Relaxed point defects in SrPdTeO6 (P312)

Each is one defect in a periodic cell, named by the atoms that it adds and removes. Nearby atoms may have rearranged, and its site needn't be the most stable one. Unless it was free, the lattice is the bulk crystal's, which may come from another functional.

One interstitial Pd atom (O48Pd9Sr8Te8, charge -4), loosely relaxed in r2SCAN:
73
Lattice="-5.1928 -8.9942 0 -10.3856 0 0 0 0 -10.8492" pbc="T T T"
Pd -12.974 -7.514 -10.818
Sr -7.79 -4.499 -10.839
Sr -2.584 -4.295 -10.835
Sr -5.015 -0.124 -10.835
Sr -0.186 -0.1 -10.839
O -12.216 -8.817 -9.252
O -14.463 -7.492 -9.294
O -12.189 -6.195 -9.265
O -11.897 -2.756 -9.257
O -7.228 -8.931 -9.239
O -9.445 -7.345 -9.169
O -6.97 -6.21 -9.2
O -4.517 -4.501 -9.182
O -9.699 -4.359 -9.219
O -6.712 -2.904 -9.215
O -4.217 -1.801 -9.249
O -9.414 -1.65 -9.177
Te -7.864 -7.501 -8.077
Pd -5.278 -6.078 -8.118
Pd -10.405 -5.899 -8.11
Te -5.154 -3.057 -8.084
Te -10.349 -2.936 -8.092
Pd -7.687 -1.525 -8.113
Pd -2.595 -1.501 -8.124
Te -12.979 -7.492 -8.006
O -6.222 -7.483 -7.072
O -11.166 -4.375 -7.093
O -5.979 -1.607 -7.103
O -13.572 -8.967 -6.967
O -8.522 -8.984 -7.024
O -13.975 -6.246 -6.979
O -3.525 -2.89 -7.04
O -11.3 -1.623 -7.031
O -11.422 -7.255 -6.948
O -8.655 -6.269 -6.895
O -5.824 -4.305 -6.862
O -8.887 -2.88 -6.908
Sr -10.439 -8.978 -5.404
Sr -15.541 -8.949 -5.4
Sr -12.97 -4.559 -5.404
Sr -7.787 -4.513 -5.403
O -6.934 -6.326 -3.983
O -9.767 -4.291 -3.972
O -6.675 -2.856 -3.944
O -12.396 -8.96 -3.829
O -14.547 -7.265 -3.823
O -12.004 -6.245 -3.806
O -1.677 -2.892 -3.765
O -4.267 -1.618 -3.781
O -1.861 -0.018 -3.778
O -9.369 -7.508 -3.742
O -4.402 -4.366 -3.736
O -9.616 -1.59 -3.701
Te -12.985 -7.497 -2.773
Te -7.714 -7.506 -2.753
Pd -10.299 -6.087 -2.7
Pd -5.166 -5.887 -2.705
Te -10.428 -3.057 -2.731
Te -5.229 -2.936 -2.741
Pd -7.897 -1.528 -2.708
Pd -2.599 -1.503 -2.676
O -6.145 -7.339 -1.651
O -8.35 -8.929 -1.571
O -8.599 -6.199 -1.645
O -11.048 -4.505 -1.634
O -5.91 -4.358 -1.633
O -8.862 -2.912 -1.614
O -3.689 -2.764 -1.558
O -6.166 -1.656 -1.65
O -13.723 -8.838 -1.527
O -11.489 -7.493 -1.497
O -13.765 -6.217 -1.496
O -11.365 -1.814 -1.548

One interstitial Pd atom (O48Pd9Sr8Te8, charge -3, atomic moments summing to 2.9 μB), loosely relaxed in r2SCAN:
73
Lattice="-5.1928 -8.9942 0 -10.3856 0 0 0 0 -10.8492" pbc="T T T"
Pd -12.96 -7.515 -10.827
Sr -7.817 -4.478 -10.83
Sr -2.582 -4.325 -10.82
Sr -4.994 -0.104 -10.827
Sr -0.157 -0.099 -10.842
O -7.223 -8.917 -9.265
O -12.178 -8.756 -9.28
O -14.427 -7.467 -9.319
O -9.448 -7.321 -9.18
O -6.947 -6.193 -9.227
O -12.119 -6.123 -9.173
O -4.489 -4.482 -9.156
O -9.729 -4.406 -9.184
O -6.711 -2.926 -9.189
O -11.925 -2.766 -9.226
O -4.22 -1.777 -9.233
O -9.42 -1.707 -9.202
Te -7.848 -7.477 -8.119
Pd -5.265 -6.044 -8.114
Pd -10.423 -5.922 -8.085
Te -5.145 -3.038 -8.065
Te -10.359 -2.946 -8.071
Pd -7.689 -1.532 -8.124
Pd -2.589 -1.475 -8.129
Te -12.971 -7.494 -8.01
O -8.515 -8.948 -7.053
O -6.239 -7.442 -7.078
O -11.179 -4.394 -7.066
O -5.987 -1.605 -7.085
O -13.589 -8.968 -6.997
O -11.392 -7.281 -6.952
O -13.96 -6.252 -6.972
O -8.692 -6.196 -6.983
O -3.509 -2.846 -7.028
O -11.305 -1.602 -7.044
O -8.919 -2.894 -6.878
O -5.774 -4.297 -6.826
Sr -10.391 -8.989 -5.408
Sr -5.173 -8.933 -5.417
Sr -2.638 -4.557 -5.399
Sr -7.773 -4.501 -5.409
O -6.981 -6.337 -3.987
O -9.755 -4.329 -3.953
O -12.362 -8.977 -3.846
O -14.547 -7.267 -3.85
O -12.014 -6.233 -3.803
O -12.052 -2.894 -3.787
O -6.774 -2.859 -3.819
O -9.555 -1.622 -3.768
O -4.3 -1.634 -3.751
O -1.894 -0.03 -3.79
O -9.41 -7.528 -3.697
O -4.473 -4.358 -3.743
Te -12.988 -7.505 -2.796
Te -10.414 -3.049 -2.762
Te -7.733 -7.516 -2.742
Pd -10.309 -6.07 -2.681
Pd -5.191 -5.904 -2.706
Te -5.235 -2.952 -2.686
Pd -7.865 -1.506 -2.728
Pd -2.605 -1.518 -2.689
O -13.758 -8.941 -1.656
O -6.148 -7.36 -1.663
O -8.339 -8.956 -1.568
O -8.612 -6.219 -1.614
O -11.024 -4.474 -1.625
O -5.894 -4.377 -1.58
O -8.832 -2.876 -1.649
O -3.667 -2.784 -1.553
O -11.34 -1.775 -1.607
O -6.174 -1.648 -1.62
O -11.506 -7.563 -1.514
O -13.749 -6.268 -1.487

One interstitial Pd atom (O48Pd9Sr8Te8, charge -1, atomic moments summing to 0.9 μB), loosely relaxed in r2SCAN:
73
Lattice="-5.1928 -8.9942 0 -10.3856 0 0 0 0 -10.8492" pbc="T T T"
Pd -12.985 -7.497 -10.847
O -12.281 -8.875 -9.237
O -7.177 -8.95 -9.232
O -14.518 -7.418 -9.24
O -9.4 -7.346 -9.206
O -12.139 -6.21 -9.245
O -6.886 -6.214 -9.229
O -4.517 -4.475 -9.214
O -9.724 -4.416 -9.237
O -6.752 -2.862 -9.233
O -11.945 -2.803 -9.236
O -9.443 -1.672 -9.211
O -4.238 -1.746 -9.236
Te -7.815 -7.495 -8.115
Pd -10.392 -5.951 -8.131
Pd -5.221 -6.033 -8.132
Te -10.366 -2.974 -8.123
Te -5.178 -3.027 -8.123
Pd -7.743 -1.51 -8.132
Pd -2.594 -1.502 -8.128
Te -12.976 -7.495 -8.006
O -6.19 -7.416 -7.072
O -11.098 -4.419 -7.069
O -6.06 -1.667 -7.071
O -13.621 -8.971 -6.995
O -8.473 -8.965 -7.04
O -11.383 -7.314 -6.99
O -13.936 -6.198 -6.999
O -8.667 -6.215 -6.994
O -5.857 -4.412 -7.003
O -8.821 -2.875 -7.008
O -3.575 -2.868 -7.048
O -11.305 -1.669 -7.045
Sr -7.791 -4.507 -5.423
Sr -2.591 -4.485 -5.422
Sr -5.181 -0.009 -5.424
Sr -0.01 -0.011 -5.419
O -12.344 -8.968 -3.855
O -14.581 -7.314 -3.855
O -6.906 -6.216 -3.855
O -9.719 -4.402 -3.851
O -7.1 -8.965 -3.803
O -9.383 -7.419 -3.777
O -12.025 -6.201 -3.848
O -4.477 -4.419 -3.782
O -12.001 -2.866 -3.801
O -6.755 -2.874 -3.844
O -9.516 -1.663 -3.773
O -4.269 -1.671 -3.807
Te -12.985 -7.495 -2.839
Te -7.762 -7.494 -2.731
Pd -10.353 -6.034 -2.715
Pd -5.183 -5.95 -2.718
Te -10.398 -3.028 -2.724
Te -5.21 -2.976 -2.729
Pd -7.834 -1.51 -2.714
Pd -2.596 -1.502 -2.72
O -13.681 -8.875 -1.607
O -8.398 -8.949 -1.615
O -11.451 -7.42 -1.601
O -6.176 -7.345 -1.641
O -13.824 -6.207 -1.604
O -8.686 -6.213 -1.618
O -11.058 -4.475 -1.633
O -5.855 -4.417 -1.615
O -8.827 -2.86 -1.61
O -3.631 -2.804 -1.615
O -11.34 -1.747 -1.611
O -6.13 -1.672 -1.641
Sr -7.788 -4.504 -0.001
Sr -2.594 -4.326 -0.003
Sr -5.04 -0.086 0
Sr -0.153 -0.087 -0.003

One interstitial Pd atom (O48Pd9Sr8Te8, charge +1, atomic moments summing to 1 μB), loosely relaxed in r2SCAN:
73
Lattice="-5.1928 -8.9942 0 -10.3856 0 0 0 0 -10.8492" pbc="T T T"
Sr -7.789 -4.497 -10.848
Sr -5.066 -0.103 -10.837
O -6.831 -6.228 -9.263
O -7.152 -8.967 -9.235
O -12.238 -8.905 -9.163
O -14.458 -7.416 -9.248
O -9.379 -7.345 -9.221
O -12.092 -6.176 -9.169
O -4.503 -4.476 -9.235
O -9.711 -4.443 -9.225
O -11.932 -2.816 -9.219
O -6.755 -2.85 -9.225
O -9.424 -1.677 -9.204
O -4.226 -1.75 -9.231
Pd -5.174 -6.029 -8.169
Te -7.782 -7.499 -8.145
Pd -10.357 -5.973 -8.124
Te -10.351 -2.986 -8.121
Te -5.169 -3.033 -8.132
Pd -7.742 -1.512 -8.117
Pd -2.579 -1.507 -8.122
Te -12.936 -7.515 -7.974
O -6.164 -7.39 -7.093
O -8.66 -6.178 -7.055
O -5.846 -4.502 -7.067
O -13.617 -8.985 -6.976
O -8.442 -8.949 -7.046
O -11.334 -7.316 -6.97
O -13.919 -6.203 -7.006
O -11.032 -4.436 -7.04
O -8.764 -2.864 -7.039
O -3.577 -2.876 -7.049
O -11.293 -1.691 -7.039
O -6.072 -1.726 -7.037
Sr -7.787 -4.501 -5.425
Sr -2.596 -4.471 -5.425
Sr -5.142 -0.025 -5.424
Sr -0.053 -0.026 -5.425
O -12.344 -8.973 -3.863
O -4.239 -7.31 -3.885
O -7.137 -8.948 -3.802
O -9.413 -7.386 -3.756
O -12.034 -6.193 -3.846
O -6.918 -6.18 -3.8
O -9.722 -4.486 -3.778
O -4.553 -4.424 -3.816
O -11.999 -2.874 -3.798
O -6.824 -2.852 -3.803
O -9.506 -1.708 -3.8
O -4.287 -1.686 -3.809
Te -13.025 -7.496 -2.875
Te -7.795 -7.495 -2.705
Pd -10.395 -6.018 -2.681
Pd -5.221 -5.965 -2.734
Te -10.408 -3.023 -2.713
Te -5.233 -2.98 -2.727
Pd -7.837 -1.497 -2.72
Pd -2.615 -1.503 -2.725
O -13.716 -8.876 -1.668
O -13.872 -6.156 -1.692
O -8.426 -8.962 -1.613
O -11.494 -7.4 -1.604
O -6.193 -7.34 -1.635
O -8.739 -6.219 -1.587
O -11.069 -4.469 -1.611
O -5.869 -4.44 -1.626
O -8.825 -2.834 -1.614
O -3.651 -2.808 -1.629
O -11.355 -1.742 -1.615
O -6.151 -1.67 -1.639
Pd -12.965 -7.31 0.001
Sr -2.599 -4.261 -0.002
Sr -0.122 -0.098 -0.008

One interstitial Pd atom (O48Pd9Sr8Te8, charge +3, atomic moments summing to 0.9 μB), loosely relaxed in r2SCAN:
73
Lattice="-5.1928 -8.9942 0 -10.3856 0 0 0 0 -10.8492" pbc="T T T"
O -9.36 -7.357 -9.263
O -14.574 -7.34 -9.256
O -11.983 -6.16 -9.276
O -12.301 -8.925 -9.198
O -6.867 -6.178 -9.195
O -9.685 -4.445 -9.233
O -4.556 -4.416 -9.247
O -6.806 -2.804 -9.226
O -4.254 -1.674 -9.216
O -9.562 -1.546 -9.156
O -12.004 -2.92 -9.148
O -1.741 -0.004 -9.148
Te -12.901 -7.414 -8.18
Pd -5.163 -5.935 -8.165
Pd -5.193 -8.977 -8.142
Te -7.835 -7.451 -8.14
Pd -10.35 -6.001 -8.141
Te -10.4 -3.085 -8.104
Te -5.21 -2.97 -8.14
Pd -7.782 -1.488 -8.142
Pd -2.618 -1.53 -8.116
O -13.82 -8.913 -7.131
O -8.449 -8.928 -7.085
O -6.048 -7.454 -7.133
O -11.366 -7.36 -7.052
O -13.845 -6.11 -7.133
O -5.852 -4.447 -7.062
O -8.79 -2.855 -7.086
O -6.155 -1.673 -7.054
O -8.683 -6.182 -7.016
O -11.028 -4.508 -7.007
O -3.63 -2.816 -7.035
O -11.297 -1.674 -7.026
Sr -5.154 -0.009 -5.352
Sr -7.783 -4.45 -5.347
Sr -2.608 -4.48 -5.348
Sr -10.396 -0.026 -5.108
O -12.318 -8.942 -3.829
O -7.171 -8.929 -3.794
O -14.551 -7.319 -3.801
O -9.396 -7.327 -3.802
O -12.044 -6.17 -3.811
O -6.857 -6.194 -3.824
O -9.714 -4.447 -3.797
O -4.52 -4.447 -3.805
O -11.952 -2.813 -3.815
O -6.762 -2.842 -3.803
O -9.419 -1.727 -3.791
O -4.249 -1.696 -3.804
Te -12.951 -7.475 -2.729
Te -7.815 -7.464 -2.715
Pd -10.385 -5.979 -2.716
Pd -5.187 -5.98 -2.723
Te -10.375 -3.006 -2.705
Te -5.176 -2.994 -2.716
Pd -7.756 -1.501 -2.717
Pd -2.597 -1.49 -2.709
O -13.579 -8.943 -1.642
O -8.437 -8.931 -1.608
O -11.374 -7.329 -1.636
O -6.222 -7.296 -1.639
O -13.909 -6.208 -1.62
O -8.725 -6.164 -1.628
O -11.048 -4.447 -1.622
O -5.833 -4.447 -1.628
O -8.788 -2.824 -1.605
O -3.588 -2.838 -1.629
O -11.312 -1.703 -1.631
O -6.1 -1.697 -1.627
Sr -15.542 -8.954 -0.327
Sr -7.748 -4.501 -0.081
Sr -2.603 -4.474 -0.085
Sr -5.218 -0.006 -0.085

One Te vacancy (O48Pd8Sr8Te7, charge -4), loosely relaxed in r2SCAN:
71
Lattice="-5.1928 -8.9942 0 -10.3856 0 0 0 0 -10.8492" pbc="T T T"
Sr -7.804 -4.531 -10.769
Sr -10.668 -8.778 -10.668
Sr -12.931 -4.597 -10.719
Sr -15.44 -8.804 -10.605
O -11.663 -6.364 -9.896
O -6.465 -2.971 -9.537
O -9.23 -7.306 -9.381
O -9.791 -4.379 -9.341
O -7.068 -8.882 -9.158
O -6.82 -6.139 -9.16
O -1.678 -2.789 -9.238
O -9.561 -1.688 -9.166
O -4.262 -1.594 -9.212
O -4.265 -4.538 -8.953
O -12.389 -8.966 -8.889
O -4.524 -7.654 -8.649
Pd -10.45 -6.054 -8.418
Te -5.197 -2.981 -8.182
Te -7.784 -7.409 -8.114
Te -10.483 -3.026 -8.148
Pd -2.615 -1.424 -8.12
Pd -7.944 -1.53 -7.965
O -12.497 -7.898 -7.869
Pd -5.172 -6.008 -7.871
O -11.212 -7.581 -7.37
O -11.28 -4.565 -7.281
O -8.511 -8.881 -7.081
O -8.841 -6.189 -7.076
O -5.891 -4.311 -7
O -8.946 -3.014 -7.002
O -3.647 -2.703 -7.003
O -11.323 -1.69 -7.014
O -6.149 -1.717 -7.041
O -6.394 -7.197 -6.801
O -3.833 -6.2 -6.48
Sr -14.815 -8.543 -6.273
Sr -7.771 -4.589 -5.508
Sr -2.677 -4.442 -5.542
Sr -5.124 -0.128 -5.496
O -12.365 -8.951 -3.911
O -12.102 -6.165 -3.866
O -7.15 -8.956 -3.774
O -14.637 -7.412 -3.782
O -9.397 -7.35 -3.84
O -4.535 -4.462 -3.759
O -9.72 -4.417 -3.829
O -6.783 -2.892 -3.784
O -12.011 -2.844 -3.776
O -9.452 -1.67 -3.829
O -4.278 -1.714 -3.771
O -6.906 -6.173 -3.747
Te -13.007 -7.5 -2.783
Pd -10.408 -5.973 -2.776
Te -7.823 -7.518 -2.7
Pd -5.221 -6.019 -2.696
Te -10.393 -2.952 -2.737
Te -5.194 -3.011 -2.664
Pd -7.786 -1.506 -2.744
Pd -2.607 -1.492 -2.673
O -11.378 -7.401 -1.777
O -8.755 -6.176 -1.658
O -11.062 -4.426 -1.674
O -13.604 -8.943 -1.634
O -8.538 -8.941 -1.602
O -6.235 -7.357 -1.588
O -13.905 -6.217 -1.636
O -5.881 -4.475 -1.596
O -8.778 -2.852 -1.647
O -3.595 -2.893 -1.599
O -6.11 -1.662 -1.634
O -11.286 -1.643 -1.617

One Te vacancy (O48Pd8Sr8Te7, charge -2, atomic moments summing to 1.7 μB), loosely relaxed in r2SCAN:
71
Lattice="-5.1928 -8.9942 0 -10.3856 0 0 0 0 -10.8492" pbc="T T T"
Sr -15.386 -8.852 -10.766
Sr -10.406 -8.941 -10.774
Sr -7.783 -4.592 -10.786
Sr -12.978 -4.496 -10.762
O -7.371 -0.221 -9.846
O -11.817 -6.031 -9.378
O -9.564 -1.737 -9.362
O -9.336 -7.326 -9.252
O -4.258 -1.779 -9.279
O -7.082 -8.982 -9.212
O -6.701 -6.33 -9.237
O -9.643 -4.398 -9.181
O -12.001 -2.889 -9.172
O -6.809 -2.911 -9.245
O -4.429 -4.548 -9.04
O -14.476 -7.775 -8.63
Pd -7.86 -1.363 -8.414
Te -7.768 -7.495 -8.146
Pd -10.412 -6.017 -8.14
Te -10.378 -2.985 -8.125
Te -5.227 -3.014 -8.137
Pd -2.613 -1.508 -8.135
Pd -5.11 -6.119 -7.86
O -13.98 -8.648 -7.643
O -6.153 -1.554 -7.235
O -8.493 -8.949 -7.095
O -8.628 -6.156 -7.089
O -11.322 -1.65 -7.054
O -11.013 -4.432 -7.024
O -5.928 -4.437 -7.03
O -3.674 -2.797 -6.995
O -8.834 -2.641 -7.036
O -6.28 -7.409 -6.907
O -11.128 -7.232 -6.91
O -3.871 -6.251 -6.433
Sr -10.379 -8.991 -5.51
Sr -15.365 -8.907 -5.505
Sr -12.943 -4.525 -5.493
Sr -7.867 -4.448 -5.485
O -12.341 -8.922 -3.872
O -7.035 -8.91 -3.809
O -9.355 -7.329 -3.82
O -12.067 -6.148 -3.766
O -6.845 -6.117 -3.776
O -9.704 -4.44 -3.783
O -11.942 -2.848 -3.768
O -6.719 -2.849 -3.827
O -9.423 -1.707 -3.823
O -4.202 -1.665 -3.807
O -14.588 -7.337 -3.737
O -4.447 -4.433 -3.747
Pd -7.746 -1.498 -2.752
Te -12.97 -7.487 -2.715
Te -7.757 -7.472 -2.733
Pd -10.372 -5.986 -2.712
Pd -5.171 -5.959 -2.673
Te -10.35 -2.979 -2.687
Te -5.131 -2.962 -2.711
Pd -2.534 -1.461 -2.71
O -13.642 -8.964 -1.688
O -11.358 -7.378 -1.665
O -6.061 -1.63 -1.678
O -8.436 -8.916 -1.649
O -6.189 -7.307 -1.602
O -13.894 -6.222 -1.558
O -8.698 -6.178 -1.64
O -11.022 -4.437 -1.602
O -5.823 -4.396 -1.595
O -8.718 -2.868 -1.648
O -3.543 -2.807 -1.618
O -11.231 -1.633 -1.612

One Te vacancy (O48Pd8Sr8Te7, atomic moments summing to 1.7 μB), loosely relaxed in r2SCAN:
71
Lattice="-5.1928 -8.9942 0 -10.3856 0 0 0 0 -10.8492" pbc="T T T"
Sr -15.52 -8.901 -10.826
Sr -7.734 -4.594 -10.815
Sr -2.656 -4.443 -10.8
O -7.115 -0.114 -9.551
O -9.278 -7.226 -9.372
O -4.265 -1.83 -9.282
O -9.523 -1.676 -9.318
O -12.075 -6.252 -9.164
O -6.684 -6.31 -9.192
O -9.551 -4.311 -9.151
O -11.979 -2.888 -9.17
O -6.827 -2.882 -9.187
O -1.936 0 -9.229
O -4.434 -4.567 -9.008
O -14.609 -7.832 -8.607
Pd -10.331 -5.929 -8.272
Pd -7.83 -1.353 -8.313
Te -7.781 -7.507 -8.166
O -11.929 -7.227 -8.199
Te -5.233 -3.028 -8.103
Te -10.371 -2.922 -8.096
Pd -2.644 -1.522 -8.141
Pd -5.133 -6.137 -7.843
O -14.101 -8.639 -7.6
O -8.6 -8.947 -7.166
O -6.138 -1.564 -7.155
O -8.734 -6.221 -7.086
O -11.002 -4.45 -7.069
O -5.929 -4.46 -7.004
O -3.676 -2.794 -6.973
O -8.84 -2.593 -6.991
O -0.979 -1.637 -7.035
O -6.337 -7.405 -6.879
O -3.831 -6.239 -6.47
Sr -7.874 -4.465 -5.451
Sr -15.443 -8.953 -5.425
Sr -12.924 -4.445 -5.427
Sr -5.126 -0.099 -5.389
O -12.315 -8.946 -3.828
O -7.059 -8.926 -3.816
O -9.36 -7.337 -3.821
O -12.058 -6.189 -3.776
O -6.823 -6.135 -3.787
O -9.716 -4.456 -3.774
O -11.931 -2.853 -3.752
O -6.719 -2.859 -3.815
O -9.422 -1.718 -3.785
O -4.195 -1.696 -3.803
O -14.574 -7.371 -3.716
O -4.433 -4.448 -3.741
Te -12.958 -7.508 -2.681
Te -7.753 -7.467 -2.739
Pd -10.375 -6.002 -2.701
Pd -5.153 -5.979 -2.671
Te -10.345 -3.001 -2.665
Te -5.134 -2.987 -2.703
Pd -7.744 -1.517 -2.72
Pd -2.529 -1.474 -2.705
O -8.406 -8.921 -1.655
O -6.055 -1.662 -1.655
O -13.615 -8.983 -1.623
O -11.349 -7.381 -1.627
O -6.188 -7.313 -1.608
O -8.692 -6.183 -1.642
O -11.03 -4.461 -1.58
O -5.796 -4.421 -1.584
O -8.721 -2.885 -1.62
O -3.547 -2.809 -1.605
O -11.248 -1.658 -1.596
O -13.882 -6.222 -1.548
Sr -5.074 -0.018 0

One Te vacancy (O48Pd8Sr8Te7, charge +2, atomic moments summing to 3.3 μB), loosely relaxed in r2SCAN:
71
Lattice="-5.1928 -8.9942 0 -10.3856 0 0 0 0 -10.8492" pbc="T T T"
O -11.846 -6.057 -9.621
O -9.254 -7.339 -9.407
O -11.976 -2.851 -9.263
O -9.434 -1.717 -9.285
O -7.056 -8.984 -9.17
O -6.724 -6.283 -9.157
O -9.629 -4.47 -9.231
O -6.784 -2.773 -9.176
O -4.278 -1.732 -9.218
O -4.507 -4.539 -9.075
O -11.81 -8.68 -8.773
O -14.55 -7.929 -8.523
Pd -10.402 -6.067 -8.402
Te -10.399 -3.014 -8.193
Te -7.789 -7.522 -8.137
Te -5.182 -3.015 -8.083
Pd -2.597 -1.525 -8.138
Pd -7.792 -1.43 -8.137
Pd -5.177 -6.068 -7.876
O -11.414 -7.943 -7.759
O -14.159 -8.669 -7.506
O -11.077 -4.541 -7.204
O -8.525 -8.983 -7.105
O -8.855 -6.279 -7.121
O -8.8 -2.773 -7.098
O -11.302 -1.731 -7.058
O -5.948 -4.47 -7.044
O -3.605 -2.849 -7.014
O -6.148 -1.718 -6.991
O -6.324 -7.34 -6.868
O -3.725 -6.047 -6.662
Sr -10.345 -8.993 -5.354
Sr -7.882 -4.545 -5.409
Sr -12.85 -4.369 -5.349
Sr -0.073 -0.038 -5.306
O -12.337 -8.964 -3.819
O -7.141 -8.873 -3.8
O -14.593 -7.371 -3.772
O -9.376 -7.287 -3.813
O -12.069 -6.21 -3.821
O -6.847 -6.12 -3.787
O -9.792 -4.423 -3.818
O -4.459 -4.432 -3.784
O -6.789 -2.872 -3.81
O -11.962 -2.747 -3.792
O -9.458 -1.696 -3.78
O -4.256 -1.657 -3.82
Te -12.983 -7.508 -2.711
Te -7.79 -7.413 -2.712
Pd -10.418 -5.97 -2.72
Pd -5.162 -5.971 -2.703
Te -10.395 -2.979 -2.678
Te -5.181 -2.978 -2.745
Pd -7.79 -1.515 -2.711
Pd -2.594 -1.424 -2.713
O -11.373 -7.367 -1.651
O -13.626 -8.964 -1.602
O -8.435 -8.874 -1.623
O -6.204 -7.284 -1.609
O -13.895 -6.208 -1.603
O -8.732 -6.12 -1.638
O -11.119 -4.432 -1.639
O -5.782 -4.421 -1.604
O -8.788 -2.872 -1.613
O -3.613 -2.746 -1.634
O -11.317 -1.655 -1.606
O -6.117 -1.693 -1.647
Sr -5.235 -8.993 -0.071
Sr -2.732 -4.371 -0.075
Sr -5.121 -0.035 -0.119
Sr -7.695 -4.55 -0.014

One Te vacancy (O48Pd8Sr8Te7, charge -3, atomic moments summing to 0.8 μB), loosely relaxed in r2SCAN:
71
Lattice="-5.1928 -8.9942 0 -10.3856 0 0 0 0 -10.8492" pbc="T T T"
Sr -15.53 -8.972 -10.771
Sr -12.924 -4.535 -10.758
Sr -7.81 -4.513 -10.781
Sr -10.649 -8.825 -10.686
O -11.728 -6.314 -9.832
O -6.458 -2.983 -9.511
O -9.272 -7.315 -9.366
O -9.797 -4.379 -9.336
O -1.654 -2.756 -9.25
O -7.03 -8.858 -9.153
O -6.83 -6.143 -9.178
O -9.539 -1.676 -9.166
O -4.236 -1.607 -9.223
O -4.24 -4.553 -8.951
O -12.35 -8.957 -8.847
O -4.519 -7.628 -8.72
Pd -10.474 -6.036 -8.395
Te -5.168 -2.991 -8.185
Te -7.81 -7.397 -8.123
Te -10.47 -3.014 -8.149
Pd -2.593 -1.409 -8.124
Pd -7.918 -1.538 -7.958
Pd -5.147 -6.023 -7.889
O -12.502 -7.952 -7.787
O -11.245 -7.553 -7.321
O -11.288 -4.531 -7.273
O -8.509 -8.876 -7.085
O -8.83 -6.177 -7.066
O -5.837 -4.379 -7.009
O -8.94 -3.007 -7
O -3.611 -2.71 -7.021
O -6.126 -1.769 -7.018
O -11.301 -1.66 -7.019
O -6.367 -7.234 -6.849
O -3.86 -6.285 -6.462
Sr -14.945 -8.642 -6.001
Sr -7.765 -4.567 -5.502
Sr -2.686 -4.474 -5.545
Sr -5.133 -0.108 -5.491
O -12.37 -8.93 -3.903
O -12.103 -6.157 -3.853
O -7.14 -8.947 -3.792
O -14.635 -7.41 -3.753
O -9.399 -7.347 -3.838
O -6.895 -6.171 -3.76
O -4.539 -4.457 -3.764
O -9.717 -4.417 -3.844
O -6.791 -2.874 -3.792
O -12.012 -2.839 -3.804
O -4.284 -1.706 -3.786
O -9.46 -1.646 -3.844
Te -12.998 -7.482 -2.76
Pd -10.401 -5.968 -2.775
Te -10.395 -2.953 -2.766
Te -7.82 -7.509 -2.712
Pd -5.22 -6.008 -2.692
Te -5.2 -3.003 -2.676
Pd -7.792 -1.49 -2.749
Pd -2.612 -1.487 -2.699
O -11.37 -7.382 -1.755
O -8.744 -6.166 -1.665
O -11.062 -4.415 -1.689
O -8.794 -2.833 -1.661
O -13.606 -8.936 -1.625
O -8.528 -8.94 -1.616
O -6.233 -7.357 -1.597
O -13.906 -6.2 -1.626
O -5.885 -4.462 -1.605
O -3.601 -2.874 -1.614
O -6.119 -1.658 -1.641
O -11.294 -1.649 -1.642

One Te vacancy (O48Pd8Sr8Te7, charge -1, atomic moments summing to 0.9 μB), loosely relaxed in r2SCAN:
71
Lattice="-5.1928 -8.9942 0 -10.3856 0 0 0 0 -10.8492" pbc="T T T"
Sr -15.431 -8.842 -10.759
Sr -7.748 -4.595 -10.797
Sr -2.648 -4.451 -10.773
Sr -5.113 -0.022 -10.814
O -7.201 -0.172 -9.686
O -9.307 -7.234 -9.356
O -4.256 -1.836 -9.29
O -9.542 -1.709 -9.343
O -7.131 -8.992 -9.24
O -6.692 -6.317 -9.217
O -9.582 -4.317 -9.16
O -11.993 -2.898 -9.152
O -6.806 -2.917 -9.217
O -12.11 -6.229 -9.096
O -4.403 -4.571 -8.992
O -14.628 -7.857 -8.587
Pd -7.844 -1.36 -8.368
Te -7.776 -7.495 -8.179
Pd -10.349 -5.929 -8.243
O -11.977 -7.168 -8.09
Te -5.236 -3.036 -8.114
Te -10.375 -2.922 -8.088
Pd -2.643 -1.514 -8.141
Pd -5.117 -6.135 -7.816
O -14.04 -8.72 -7.594
O -8.603 -8.935 -7.175
O -6.139 -1.545 -7.206
O -8.727 -6.212 -7.089
O -11.002 -4.44 -7.047
O -5.924 -4.443 -6.995
O -3.69 -2.77 -6.966
O -8.835 -2.615 -7
O -0.972 -1.622 -7.034
O -6.357 -7.389 -6.873
O -3.842 -6.263 -6.406
Sr -15.371 -8.877 -5.491
Sr -7.863 -4.473 -5.471
Sr -2.592 -4.489 -5.47
Sr -5.126 -0.123 -5.42
O -12.307 -8.933 -3.838
O -7.049 -8.93 -3.816
O -9.354 -7.338 -3.828
O -12.056 -6.173 -3.765
O -6.819 -6.136 -3.777
O -9.703 -4.45 -3.776
O -11.936 -2.865 -3.751
O -6.71 -2.86 -3.821
O -9.42 -1.707 -3.8
O -4.193 -1.698 -3.802
O -14.571 -7.364 -3.7
O -4.431 -4.45 -3.724
Te -12.952 -7.501 -2.682
Te -7.748 -7.477 -2.738
Pd -10.364 -5.996 -2.703
Pd -5.154 -5.98 -2.657
Te -10.343 -2.99 -2.675
Te -5.13 -2.987 -2.698
Pd -7.74 -1.511 -2.735
Pd -2.524 -1.477 -2.704
O -8.422 -8.925 -1.661
O -6.051 -1.654 -1.666
O -13.611 -8.981 -1.644
O -11.341 -7.376 -1.629
O -6.185 -7.324 -1.601
O -8.684 -6.184 -1.646
O -11.016 -4.453 -1.581
O -5.805 -4.417 -1.577
O -8.712 -2.88 -1.636
O -3.543 -2.814 -1.598
O -11.236 -1.646 -1.6
O -13.878 -6.228 -1.53
